Relaxed structures: amorphous Zn65Zr28Ga7 oxide

A learned potential made each cell by melting and quenching, and DFT then relaxed it at 0 K.

A cell of the glass, with its volume free (Ga4O58Zn28Zr12), relaxed in r2SCAN+rVV10:
102
Lattice="10.7231 0 0 0 10.7231 0 0 0 10.7231" pbc="T T T"
Ga 5.764 3.43 0.161
Zn 0.009 6.762 0.215
O 3.776 7.043 0.544
Ga 7.747 6.024 0.555
O 1.208 5.131 0.676
O 6.56 7.447 0.676
O 10.007 0.651 0.927
Ga 2.771 2.468 1.076
O 6.863 4.592 1.211
Zn 3.103 5.352 1.217
O 6.491 2.021 1.303
Zn 8.326 1.5 1.399
O 4.151 3.668 1.444
O 9.374 5.954 1.421
Zn 10.377 4.064 1.502
O 0.661 8.141 1.491
O 3.33 0.766 1.624
O 7.865 9.981 1.639
Zn 5.4 0.539 1.67
Zr 9.982 9.559 1.787
Zn 4.939 7.701 2.011
O 1.543 2.825 2.456
O 9.214 2.894 2.521
Zn 1.804 7.286 2.616
O 5.496 9.58 2.678
Zn 7.591 3.902 2.896
Zn 1.76 0.915 3.024
O 2.632 5.632 3.149
O 3.175 8.458 3.24
Zn 9.52 6.602 3.283
Zn 4.459 3.231 3.386
O 9.024 8.449 3.416
O 0.192 10.574 3.379
O 5.392 6.752 3.703
Zr 7.317 9.522 3.683
Ga 1.551 4.158 3.87
O 7.849 0.645 3.965
O 0.052 5.323 3.998
Zn 9.711 1.65 4.112
O 4.899 1.317 4.164
O 6.101 3.756 4.239
O 8.213 5.48 4.287
Zr 4.156 9.89 4.29
Zn 3.505 6.799 4.561
O 2.532 0.312 4.755
O 3.1 3.541 4.836
O 0.386 3.073 4.986
Zr 6.329 5.713 5.086
O 8.332 2.895 5.15
Zn 0.797 10.077 5.232
Zr 6.629 1.849 5.283
O 6.043 9.818 5.293
Zr 9.573 4.417 5.537
Zn 3.555 1.827 5.764
O 3.957 8.439 5.754
O 10.172 0.647 5.887
O 2.104 6.339 6
O 6.963 7.442 6.163
Zn 3.113 4.719 6.432
O 4.885 5.432 6.449
Zn 0.628 2.137 6.674
O 5.272 2.43 6.944
O 1.217 9.262 6.928
O 7.4 0.98 6.964
O 9.904 5.892 7.03
Zn 2.549 7.936 7.033
O 7.548 4.903 7.088
Zr 5.44 8.65 7.148
O 2.363 1.638 7.32
O 9.87 3.16 7.415
Zr 9.106 0.026 7.481
Zn 0.979 6.045 7.628
O 9.185 8.752 7.55
Zr 8.229 6.953 7.676
Zn 5.697 4.219 7.793
O 4.907 10.434 7.781
O 2.11 4.396 8.122
Zn 1.96 10.653 8.063
O 4.005 7.703 8.389
O 10.662 0.321 8.718
Zr 6.088 1.056 8.679
Zn 3.185 2.78 8.693
Zr 8.658 3.933 8.752
O 6.7 7.981 8.771
Zn 10.705 8.953 9.027
O 7.831 0.03 9.225
O 0.932 7.225 9.234
O 7.099 2.857 9.317
O 8.415 5.87 9.508
O 5.205 4.771 9.593
Zn 1.083 4.191 9.732
O 4.559 2.022 9.822
Zn 5.147 6.689 9.763
O 2.235 9.837 9.778
Zn 2.673 7.972 9.946
Zn 0.075 1.535 10.201
O 1.866 2.369 10.22
O 9.998 3.439 10.23
Zn 3.692 0.071 10.43
Zr 7.34 9.215 10.493
O 5.584 10.34 10.507
O 9.364 8.664 10.555

A cell of the glass, with its volume free (Ga2O55Zn28Zr12), relaxed in r2SCAN+rVV10:
97
Lattice="10.6741 0 0 0 10.6741 0 0 0 10.6741" pbc="T T T"
Zn 5.838 3.019 0.228
Zr 2.125 8.08 0.244
Zn 10.426 10.337 0.404
O 7.195 1.681 0.611
O 4.426 1.772 0.699
O 1.296 6.278 0.853
Ga 8.988 1.988 1.038
O 5.345 4.729 1.015
Zr 5.101 8.764 1.235
O 6.616 7.468 1.53
Zr 10.63 4.877 1.644
O 0.774 8.923 1.597
Zn 9.739 8.032 1.779
O 10.018 0.743 1.976
Zn 3.124 2.234 2.035
O 1.47 3.223 1.998
O 9.097 3.517 2.01
O 9.181 6.25 2.079
O 3.302 8.135 2.115
Zn 5.977 1.431 2.277
O 5.51 10.228 2.458
O 2.388 0.45 2.803
Zn 5.285 4.544 3.031
O 4.705 2.655 3.242
O 8.671 8.81 3.257
Zn 8.817 0.043 3.366
O 7.592 1.546 3.38
Zn 0.745 1.641 3.376
Zr 7.527 7.007 3.382
Zr 1.524 9.262 3.46
Zn 2.164 4.19 3.617
O 7.104 4.996 3.575
O 0.435 5.088 3.625
Zn 4.054 10.53 3.646
Zn 3.848 7.209 3.799
O 3.691 5.3 4.034
Zr 8.406 3.421 4.179
O 5.757 7.506 4.237
O 0.401 7.769 4.219
O 10.067 2.428 4.544
O 0.157 10.367 4.465
O 3.182 8.944 4.652
O 2.094 2.582 4.789
Zn 6.747 0.851 5.084
Zn 3.967 2.298 5.055
O 4.848 0.562 5.312
Zr 10.622 6.011 5.331
O 8.65 7.163 5.37
Zr 9.715 9.033 5.538
O 8.081 10.231 5.55
O 7.131 2.667 5.643
O 9.082 4.75 5.746
Zn 0.602 2.979 5.993
Zn 3.21 4.926 6.078
Zn 5.361 7.15 6.103
Zn 4.117 9.732 6.234
O 1.271 4.911 6.374
O 6.218 5.47 6.596
O 3.553 6.725 6.642
O 4.253 3.375 6.659
O 0.442 7.783 6.694
Zr 6.363 3.551 7.225
O 5.537 8.778 7.216
Zr 7.985 6.241 7.341
Ga 2.198 7.667 7.332
Zn 7.185 9.766 7.271
O 10.314 10.132 7.48
O 10.535 2.554 7.718
O 8.42 8.306 7.703
O 2.893 9.389 7.679
Zn 9.251 1.113 7.957
O 7.33 0.88 8.077
Zn 1.438 10.602 8.129
O 7.944 4.246 8.172
Zn 3.492 3.055 8.442
Zn 9.832 4.241 8.448
O 9.754 6.211 8.387
Zr 10.217 8.243 8.706
O 2.309 1.559 8.943
O 1.527 7.221 9.034
Zn 4.639 8.771 8.95
O 5.442 3.439 9.077
O 6.68 6.494 9.125
O 3.23 4.789 9.212
Zn 0.645 2.348 9.598
Zn 1.527 5.366 9.735
O 0.939 9.531 9.779
Zn 6.982 0.412 9.875
Zr 5.027 5.517 9.911
O 9.718 1.299 10.082
O 0.116 4.103 10.23
O 6.203 9.379 10.172
Zn 3.342 0.729 10.307
O 4.133 7.274 10.3
Zn 7.462 7.741 10.378
O 9.223 8.51 10.527
O 3.582 9.61 10.573

A cell of the glass, with its volume free (Ga4O58Zn28Zr12), relaxed in r2SCAN+rVV10:
102
Lattice="10.7152 0 0 0 10.7152 0 0 0 10.7152" pbc="T T T"
O 7.63 7.765 0.009
O 8.224 10.493 0.06
O 0.622 1.081 0.239
O 3.607 2.623 0.152
Zn 7.837 3.143 0.321
O 0.429 4.05 0.517
Zr 5.002 4.366 0.474
Zr 1.4 5.89 0.698
Zn 4.248 7.387 0.783
Zn 1.732 9.383 0.893
O 10.405 9.117 1.058
Zn 7.134 9.314 1.343
Zr 9.789 0.514 1.462
Zn 7.261 6.469 1.488
O 2.369 7.601 1.465
O 8.62 2.127 1.699
O 7.862 4.645 1.681
O 5.326 8.754 1.656
O 5.289 5.953 1.844
Zr 4.01 1.591 1.903
O 10.478 6.21 1.873
O 2.915 10.504 1.94
O 5.342 3.19 2.074
Zn 9.759 4.313 2.104
Ga 9.898 7.856 2.377
O 5.399 0.452 2.776
O 8.106 7.769 2.77
O 8.2 10.338 2.81
Zn 7.167 1.29 2.883
O 2.388 5.306 2.89
O 2.64 2.383 3.12
O 10.678 0.644 3.245
Zn 6.737 4.149 3.297
Zr 4.43 9.336 3.336
Zn 1.825 7.176 3.408
Zn 4.247 5.908 3.501
Zn 1.808 0.605 3.554
O 0.343 8.301 3.725
Ga 1.855 3.843 3.893
O 10.695 3.884 3.863
O 6.854 2.511 4.279
O 3.483 7.576 4.338
O 8.077 5.117 4.546
O 5.882 8.627 4.521
Zr 7.833 9.114 4.46
O 3.22 10.46 4.593
O 5.274 5.015 4.871
Zn 10.175 0.861 5.127
Zr 9.548 4.219 5.481
Zn 0.005 8.276 5.578
O 6.925 10.651 5.564
O 1.279 1.349 5.728
O 2.393 4.081 5.681
O 8.026 7.553 5.776
O 9.416 9.833 5.774
O 9.078 2.272 5.871
Zr 6.784 5.918 6.01
O 10.426 6.25 6.025
Zr 6.872 1.865 6.125
Zn 4.329 3.857 6.154
Zn 3.682 7.594 6.357
Zr 2.506 10.54 6.458
Zn 5.944 9.306 6.628
Zn 1.323 5.433 6.674
O 1.416 8.919 6.684
O 4.893 2 6.766
O 7.205 3.936 6.819
O 5.504 7.139 7.042
Zn 1.455 2.674 7.11
O 4.115 9.453 7.144
Zn 9.212 7.108 7.348
O 10.616 3.971 7.393
O 2.526 6.583 7.577
Ga 8.932 10.161 7.615
O 7.743 1.065 7.917
O 7.724 6.072 7.993
O 10.312 0.655 8.1
Zn 9.321 2.315 8.065
O 4.803 4.24 8.102
O 2.653 0.905 8.222
O 7.235 9.205 8.209
O 9.874 8.586 8.397
Zn 1.222 7.923 8.487
O 2.327 3.387 8.713
Ga 6.902 4.314 8.674
Zn 3.274 5.265 8.73
Zr 4.227 2.192 8.766
Zr 6.427 7.422 9.041
Zn 1.015 0.196 9.236
Zn 3.884 9.614 9.173
O 8.67 3.701 9.35
Zn 10.311 4.72 9.308
Zn 6.865 0.264 9.477
O 4.979 0.452 9.597
O 0.568 6.366 9.631
O 4.628 7.891 9.686
O 1.989 9.294 9.674
O 6.141 2.957 9.926
O 6.234 5.546 10.02
Zn 9.228 8.76 10.2
Zn 1.608 2.713 10.5
O 3.29 5.382 10.683

A cell of the glass, with its volume free (Ga2O58Zn29Zr13), relaxed in r2SCAN+rVV10:
102
Lattice="10.6821 0 0 0 10.6821 0 0 0 10.6821" pbc="T T T"
O 7.823 0.369 0.206
O 4.343 6.628 0.195
Zn 0.961 1.696 0.394
Zn 1.576 4.782 0.439
O 3.272 3.795 0.708
Zn 9.446 4.401 0.72
O 7.205 7.88 0.726
O 9.765 8.775 0.79
Zr 3.13 8.099 0.868
O 5.084 1.847 1.24
O 0.352 3.421 1.412
Zn 4.476 5.219 1.445
Zn 5.067 10.556 1.437
O 9.309 6.151 1.459
O 8.414 2.797 1.608
O 1.692 6.435 1.601
O 1.367 9 1.616
O 2.356 1.347 1.744
O 6.368 4.904 1.68
O 10.378 0.646 1.798
Zr 8.477 10.071 1.834
Zn 6.58 2.998 1.948
Zr 7.235 6.611 2.341
O 3.628 9.575 2.344
Zr 10.658 7.61 2.351
Zr 3.651 2.645 2.566
O 6.533 10.461 2.645
Zr 1.598 10.579 2.929
Zr 9.835 2.404 3.028
O 8.542 8.232 3.031
O 3.513 4.689 3.176
O 5.499 7.276 3.155
Zn 1.632 5.22 3.333
O 8.601 0.549 3.57
O 5.536 2.59 3.631
O 0.147 9.187 3.803
Zn 4.393 8.754 3.966
O 0.216 3.935 4.087
O 0.592 6.664 4.14
O 8.115 5.788 4.212
Zr 6.635 0.96 4.33
O 0.464 1.312 4.288
Zn 4.453 6.077 4.256
O 2.94 2.012 4.395
O 8.181 2.731 4.541
O 2.416 9.94 4.684
Zn 8.213 7.717 4.835
Zn 9.783 10.614 4.868
O 3.119 7.419 4.952
O 5.252 10.14 5.024
Zn 9.924 5.527 5.142
Zn 7.229 4.324 5.206
Zn 4.348 3.422 5.377
Zr 1.138 8.366 5.515
O 5.469 5.123 5.606
Zr 1.169 2.866 5.65
O 2.629 4.249 5.871
Zr 3.47 0.324 6.074
O 5.07 1.775 6.122
O 9.731 7.503 6.057
O 7.548 0.323 6.174
O 7.006 8.105 6.252
Zn 2.893 5.992 6.436
Zn 8.461 2.11 6.471
O 10.32 9.89 6.47
O 10.526 4.647 6.82
Ga 6.213 9.741 6.763
O 10.322 1.992 6.872
Zn 5.926 6.595 6.895
O 2.183 1.618 7.006
O 7.356 3.54 7.128
O 2.032 9.696 7.142
O 1.413 7.089 7.175
O 4.504 9.864 7.518
Zr 8.978 8.688 7.618
Zn 5.701 2.593 7.715
O 4.108 6.796 7.694
Zr 0.625 0.461 7.977
Ga 0.225 6.023 8.073
Zn 2.931 8.263 8.105
Zn 10.264 3.479 8.507
O 7.137 9.367 8.482
O 9.483 7.045 8.735
Zn 7.253 4.65 8.816
O 6.592 6.453 8.759
O 10.076 9.755 8.917
O 5.126 1.294 9.119
O 5.294 3.976 9.059
Zn 4.627 5.726 9.196
Zn 3.703 10.607 9.265
O 0.774 4.88 9.4
O 10.483 1.788 9.501
Zn 6.48 0.079 9.631
O 1.893 0.328 9.709
O 8.68 3.808 9.72
Zn 6.077 8.009 9.844
O 2.16 8.238 9.868
Zn 4.466 2.728 10.266
Zn 8.778 1.94 10.447
Zn 0.638 9.44 10.384
Zn 8.857 7.31 10.505
O 4.759 9.404 10.503

A cell of the glass, with its volume free (Ga4O59Zn29Zr12), relaxed in r2SCAN+rVV10:
104
Lattice="10.8172 0 0 0 10.8172 0 0 0 10.8172" pbc="T T T"
O 9.022 8.989 0.072
Zr 4.196 9.066 0.054
Zn 2.762 4.533 0.292
Ga 10.606 10.1 0.284
Zn 7.951 3.397 0.427
O 9.333 6.365 0.388
Zr 7.684 10.548 0.539
O 1.208 0.669 0.701
O 6.936 1.654 0.674
O 6.148 4.237 0.67
O 4.318 7.165 0.753
O 6.074 9.408 0.76
Zn 10.696 2.118 1.095
O 9.513 0.514 1.306
O 0.463 8.668 1.353
O 4.187 2.259 1.611
O 3.594 10.057 1.788
Zr 9.269 7.673 1.957
O 3.217 4.789 2.106
O 8.476 3.691 2.287
O 7.465 6.843 2.285
Zn 6.324 8.416 2.419
O 8.046 9.428 2.365
Zn 1.803 9.54 2.456
Zn 6.986 5.036 2.596
Zn 3.747 6.62 2.562
O 0.51 3.188 2.666
Zr 3.875 0.841 2.979
Zn 7.48 2.097 2.991
Zn 4.718 3.851 3.011
O 10.471 6.298 3.043
O 5.961 0.768 3.3
Zn 9.891 4.468 3.318
O 2.521 7.85 3.402
Zn 9.201 10.464 3.424
Zn 2.091 3.976 3.475
O 1.8 0.333 3.639
O 5.266 5.907 3.587
Zn 0.319 1.619 3.769
O 6.413 3.532 3.9
O 10.116 8.695 3.888
O 9.211 1.405 4.166
O 3.443 2.602 4.175
O 5.647 8.68 4.211
Zr 0.818 7.224 4.441
O 1.703 5.393 4.763
Ga 6.037 6.946 4.931
O 4.028 10.608 4.913
Zn 3.613 8.516 4.987
Zr 6.185 10.567 5.046
O 8.053 10.021 5.247
O 9.484 4.346 5.337
Zn 7.69 3.408 5.408
O 7.841 7.075 5.389
Ga 9.149 8.548 5.562
O 1.743 9.015 5.625
Zn 4.711 2.63 5.702
Zr 2.242 0.352 5.822
O 0.716 1.76 5.768
O 6.545 1.785 5.949
Zn 0.395 3.767 6
Zn 9.74 0.73 6.084
O 4.542 7.099 6.069
O 10.437 7.142 6.203
Zn 3.025 5.587 6.273
O 10.176 9.743 6.683
O 4.341 4.17 6.816
O 7.215 4.669 6.876
O 3.58 1.498 6.96
Zr 8.819 5.888 6.953
O 6.042 10.403 7.125
O 1.66 4.374 7.245
O 9.018 1.874 7.492
O 2.321 7.11 7.602
Zr 0.882 8.785 7.694
O 2.331 10.3 7.743
Zr 7.183 1.283 7.885
Zn 2.862 3.079 8.028
Ga 5.737 4.459 7.966
Zn 4.203 7.281 8.049
Zn 4.331 10.639 8.04
O 8.026 7.463 8.067
O 9.915 4.864 8.345
Zn 1.047 5.769 8.422
Zn 6.829 8.939 8.367
Zn 10.284 2.856 8.621
O 6.219 2.789 8.823
O 1.25 2.176 8.908
O 5.387 5.965 8.917
O 4.948 8.835 8.934
O 0.1 7.486 9.033
O 0.191 10.265 9.275
O 7.458 10.657 9.29
Zn 9.077 7.517 9.648
Zr 1.923 0.493 9.652
O 3.721 3.551 9.81
O 4.113 0.58 9.933
O 2.353 9.042 10.113
O 9.727 3.112 10.531
Zn 10.317 4.945 10.514
O 1.357 5.591 10.455
Zr 5.091 2.34 10.673
Zn 1.235 7.535 10.701
Zn 5.442 5.837 10.793

A cell of the glass, with its volume free (Ga2O58Zn29Zr13), relaxed in r2SCAN+rVV10:
102
Lattice="10.725 0 0 0 10.725 0 0 0 10.725" pbc="T T T"
O 1.293 5.211 0.042
Zr 7.614 6.302 0.053
O 2.565 0.934 0.343
O 7.55 2.184 0.503
Zn 8.912 3.453 0.459
Zn 5.889 9.544 0.505
Zn 8.3 0.415 0.646
O 3.97 3.945 0.777
Zn 1.719 8.132 0.773
Zr 5.935 3.262 0.994
Zn 4.663 7.271 1.095
Zn 10.556 5.6 1.204
O 6.522 7.888 1.293
Zn 3.046 2.375 1.535
O 0.124 9.522 1.506
Zn 2.605 5.214 1.569
O 5.281 0.201 1.709
O 6.794 5.056 1.686
O 9.088 6.798 1.662
O 3.283 8.617 1.76
Zn 3.36 10.513 1.756
Zn 0.34 2.734 1.861
O 9.615 4.047 2.226
O 1.264 6.788 2.304
O 7.909 10.608 2.405
O 1.92 3.616 2.582
O 4.002 6.197 2.645
Zn 10.415 7.936 2.686
Zn 9.856 10.557 2.948
O 5.803 2.745 2.968
Zn 8.452 5.486 3.063
Zn 7.427 8.631 3.075
O 2.758 1.06 3.152
O 10.648 1.515 3.309
Zn 5.697 5.719 3.297
Zr 6.163 0.681 3.495
Zr 2.762 7.549 3.703
O 7.186 6.863 3.93
O 9.268 8.898 3.906
Zn 9.283 2.739 3.995
Zr 1.835 2.547 4.405
O 1.136 8.691 4.414
O 3.824 9.081 4.545
Zn 2.266 10.341 4.497
O 6.592 9.697 4.627
O 7.683 1.707 4.676
Zn 6.612 3.41 4.694
O 8.335 4.369 4.718
O 0.206 3.518 5.133
O 4.959 0.842 5.163
O 5.71 5.097 5.224
O 2.937 6.274 5.225
O 3.265 3.459 5.496
O 9.603 6.49 5.534
O 1.801 1.002 5.716
Zn 7.921 0.136 5.836
Zr 10.134 8.597 5.755
Zr 7.358 6.592 5.917
Ga 4.082 5.003 6.144
Zr 4.943 9.675 6.18
Zr 9.814 4.629 6.346
Zn 4.247 2.113 6.445
O 9.753 10.545 6.368
O 5.933 7.814 6.757
Zn 2.339 7.093 6.875
O 8.445 8.143 6.93
Zn 0.399 1.103 7.014
O 0.75 8.123 7.19
O 7.898 5.016 7.253
O 6.689 10.365 7.295
O 3.438 8.712 7.37
O 5.09 3.739 7.55
O 4.263 0.677 7.722
O 10.234 2.838 7.783
O 3.583 5.819 7.778
O 0.23 5.465 7.86
Ga 6.843 3.87 8.233
O 7.379 2.108 8.281
Zn 1.889 9.419 8.319
Zr 7.254 8.668 8.493
O 1.401 0.505 8.586
Zn 10.528 7.158 8.698
Zn 9.135 1.545 8.76
Zn 4.438 7.627 8.78
Zr 5.893 0.74 8.96
O 2.475 3.369 8.955
Zn 3.055 1.448 9.166
Zr 0.611 4.038 9.292
O 6.439 7.045 9.296
Zr 4.123 4.543 9.396
O 5.102 9.441 9.422
O 8.872 7.819 9.661
O 1.011 8.334 9.792
O 6.311 4.544 9.919
O 7.316 10.252 9.931
O 9.713 0.251 10.028
O 4.975 2.237 9.965
O 9.16 5.041 10.147
O 3.926 6.405 10.285
Zn 0.77 0.699 10.491
Zn 9.988 9.09 10.556
O 10.722 2.624 10.689
